Relaxed structures: ZnS0.875Te0.125/ZnS0.625Se0.375 on Zn0.9375Cd0.0625S(001)

Each layer is strained to the substrate's lattice, and an alloy is one quasirandom cell.

Bulk ZnS0.875Te0.125, strained in its (001) plane (ZnS0.875Te0.125), relaxed in r2SCAN+rVV10:
{"group": "C2", "cell": {"a": 10.804, "b": 10.804, "c": 11.059, "beta": 90.0}, "sites": [["S", "4c", 0.1214, 0.1261, 0.6209], ["S", "4c", 0.1219, 0.1246, 0.1292], ["S", "4c", 0.1244, 0.3715, 0.3793], ["S", "4c", 0.1245, 0.8791, 0.8708], ["S", "4c", 0.1252, 0.8783, 0.3791], ["S", "4c", 0.1267, 0.3708, 0.8702], ["S", "4c", 0.1285, 0.6244, 0.6205], ["Te", "4c", 0.1275, 0.6255, 0.1286], ["Zn", "2a", 0, 0.0014, 0], ["Zn", "2a", 0, 0.4786, 0], ["Zn", "2b", 0, 0.0025, 0.5], ["Zn", "2b", 0, 0.4999, 0.5], ["Zn", "4c", 0.0007, 0.2486, 0.7469], ["Zn", "4c", 0.0099, 0.7592, 0.7371], ["Zn", "4c", 0.2401, 0.9921, 0.7335], ["Zn", "4c", 0.2413, 0.2591, 0.013], ["Zn", "4c", 0.2491, 0.2491, 0.5029], ["Zn", "4c", 0.2495, 0.0004, 0.2514]]}

Bulk ZnS0.625Se0.375, strained in its (001) plane (ZnS0.625Se0.375), relaxed in r2SCAN+rVV10:
{"group": "Pm", "cell": {"a": 7.64, "b": 7.64, "c": 11.116, "beta": 90.0}, "sites": [["S", "1a", 0.2468, 0, 0.4344], ["S", "1a", 0.2473, 0, 0.9408], ["S", "1a", 0.7534, 0, 0.4345], ["S", "1b", 0.2463, 0.5, 0.4337], ["S", "2c", 0.0027, 0.2472, 0.191], ["S", "2c", 0.0032, 0.2474, 0.6838], ["S", "2c", 0.4972, 0.247, 0.1906], ["Se", "1a", 0.752, 0, 0.9409], ["Se", "1b", 0.2479, 0.5, 0.9404], ["Se", "1b", 0.752, 0.5, 0.9408], ["Se", "1b", 0.7533, 0.5, 0.4341], ["Se", "2c", 0.4974, 0.2473, 0.6847], ["Zn", "1a", 0.0005, 0, 0.5595], ["Zn", "1a", 0.0083, 0, 0.0691], ["Zn", "1a", 0.4911, 0, 0.0661], ["Zn", "1a", 0.5, 0, 0.5495], ["Zn", "1b", 0.0003, 0.5, 0.0751], ["Zn", "1b", 0.0086, 0.5, 0.5652], ["Zn", "1b", 0.4911, 0.5, 0.5552], ["Zn", "1b", 0.4995, 0.5, 0.0728], ["Zn", "2c", 0.2418, 0.2412, 0.8141], ["Zn", "2c", 0.2493, 0.2495, 0.3141], ["Zn", "2c", 0.7506, 0.2412, 0.3079], ["Zn", "2c", 0.7587, 0.2497, 0.8077]]}

A superlattice of the two layers (38 S, 7 Se, 3 Te and 48 Zn atoms), relaxed in r2SCAN:
96
Lattice="7.6396 0 0 0 7.6396 0 0 0 33.2619" pbc="T T T"
Zn 0.142 3.827 0.58
Zn 3.659 3.767 0.612
Zn 0.008 0 0.726
Zn 3.815 0.045 0.771
S 1.903 0 2.113
S 5.739 0.004 2.107
S 1.898 3.816 2.114
Te 5.728 3.823 2.093
Zn 1.917 1.904 3.473
Zn 1.914 5.733 3.483
Zn 5.725 1.776 3.603
Zn 5.728 5.87 3.61
S 0.032 1.889 4.851
S 3.793 1.886 4.892
S 0.03 5.748 4.892
S 3.793 5.753 4.903
Zn 0.019 0.027 6.215
Zn 0.005 3.79 6.192
Zn 3.824 3.817 6.226
Zn 3.809 0.002 6.269
S 1.887 0.038 7.568
S 5.76 0.029 7.571
S 1.891 3.785 7.565
S 5.758 3.787 7.565
Zn 1.779 5.744 8.819
Zn 5.878 5.724 8.86
Zn 1.908 1.893 8.972
Zn 5.739 1.911 8.988
S 0.022 1.887 10.343
S 3.805 1.865 10.34
S 0.031 5.763 10.341
Te 3.808 5.751 10.353
Zn 0.132 3.825 11.636
Zn 0.011 0.012 11.769
Zn 3.662 3.654 11.781
Zn 3.829 0.135 11.923
S 1.881 0.028 13.204
S 5.771 0.034 13.214
S 1.864 3.797 13.214
Te 5.756 3.801 13.213
Zn 1.907 5.74 14.548
Zn 1.881 1.906 14.59
Zn 5.757 1.775 14.749
Zn 5.727 5.879 14.691
S 0.041 1.885 16.022
S 3.782 1.886 15.981
S 0.033 5.756 15.976
S 3.782 5.759 15.97
Zn 3.782 0 17.349
Zn 0.004 3.828 17.306
Zn 3.813 3.824 17.299
Zn 0.037 7.632 17.356
S 5.732 0.008 18.645
S 1.907 0.007 18.714
S 1.906 3.814 18.671
S 5.73 3.816 18.651
Zn 1.908 1.917 20.048
Zn 5.73 1.904 20.011
Zn 1.861 5.723 20.008
Zn 5.773 5.74 19.977
S 3.828 1.884 21.378
S 7.63 1.889 21.376
Se 3.825 5.747 21.417
S 7.629 5.754 21.383
Zn 7.636 3.82 22.669
Zn 7.637 0.004 22.779
Zn 3.824 3.737 22.754
Zn 3.82 0.073 22.852
S 1.887 0.022 24.172
S 5.751 0.023 24.174
Se 1.884 3.796 24.184
Se 5.755 3.798 24.186
Zn 1.837 1.843 25.627
Zn 5.797 1.846 25.621
Zn 1.908 5.793 25.557
Zn 5.728 5.793 25.555
Se 3.822 1.893 27.034
S 7.632 1.894 27.041
Se 3.821 5.746 27.045
Se 7.634 5.744 27.042
Zn 7.635 3.754 28.445
Zn 3.833 0.007 28.543
Zn 7.614 0.067 28.465
Zn 3.82 3.813 28.512
S 1.88 0.027 29.796
S 1.886 3.793 29.827
S 5.75 3.795 29.843
S 5.75 0.025 29.864
Zn 1.834 5.755 31.098
Zn 1.901 1.882 31.191
Zn 5.733 1.918 31.246
Zn 5.802 5.722 31.161
Se 3.789 5.764 32.526
S 0.026 1.88 32.572
S 3.789 1.87 32.558
S 0.029 5.764 32.557
